Relaxed crystal structures

IrICl2 (C2/m), relaxed in r2SCAN+rVV10:
{"group": "C2/m", "cell": {"a": 6.104, "b": 11.344, "c": 6.107, "beta": 103.58}, "sites": [["Ir", "4g", 0, 0.1706, 0], ["I", "4i", 0.2207, 0, 0.2481], ["Cl", "8j", 0.2319, 0.3189, 0.2211]]}

IrI2Cl (C2/m), relaxed in r2SCAN+rVV10:
{"group": "C2/m", "cell": {"a": 6.721, "b": 11.155, "c": 6.549, "beta": 85.73}, "sites": [["Ir", "4g", 0, 0.1612, 0], ["Cl", "4i", 0.12, 0, 0.2022], ["I", "8j", 0.1552, 0.3258, 0.2276]]}

RhIrI4Cl2 (C2), relaxed in r2SCAN+rVV10:
{"group": "C2", "cell": {"a": 6.696, "b": 11.127, "c": 6.543, "beta": 85.91}, "sites": [["Ir", "2a", 0, 0.1612, 0], ["Rh", "2a", 0, 0.8394, 0], ["Cl", "4c", 0.1208, 0.001, 0.2041], ["I", "4c", 0.1557, 0.3257, 0.2297], ["I", "4c", 0.1547, 0.674, 0.2271]]}

IrICl2 (Cmcm), relaxed in r2SCAN+rVV10:
{"group": "Cmcm", "cell": {"a": 3.625, "b": 11.785, "c": 9.388}, "sites": [["Ir", "4a", 0, 0, 0], ["I", "4c", 0, 0.1089, 0.25], ["Cl", "8f", 0, 0.619, 0.9331]]}

IrI3 (Cmcm), no spin, relaxed in r2SCAN+rVV10:
{"group": "Cmcm", "cell": {"a": 3.986, "b": 12.954, "c": 9.947}, "sites": [["Ir", "4a", 0, 0, 0], ["I", "4c", 0, 0.0848, 0.25], ["I", "8f", 0, 0.6305, 0.9436]]}

IrBr3 (C2/m), relaxed in r2SCAN+rVV10:
{"group": "C2/m", "cell": {"a": 6.35, "b": 11.003, "c": 6.318, "beta": 108.43}, "sites": [["Ir", "4g", 0, 0.1666, 0], ["Br", "4i", 0.2229, 0, 0.2334], ["Br", "8j", 0.2473, 0.3252, 0.2315]]}

IrI2Cl (P-1), relaxed in r2SCAN+rVV10:
{"group": "P-1", "cell": {"a": 6.492, "b": 6.549, "c": 7.061, "alpha": 65.36, "beta": 112.07, "gamma": 117.97}, "sites": [["Ir", "2i", 0.8399, 0.1619, 0.0001], ["Cl", "2i", 0.1914, 0.0676, 0.2078], ["I", "2i", 0.9047, 0.4166, 0.2381], ["I", "2i", 0.5586, 0.77, 0.2397]]}
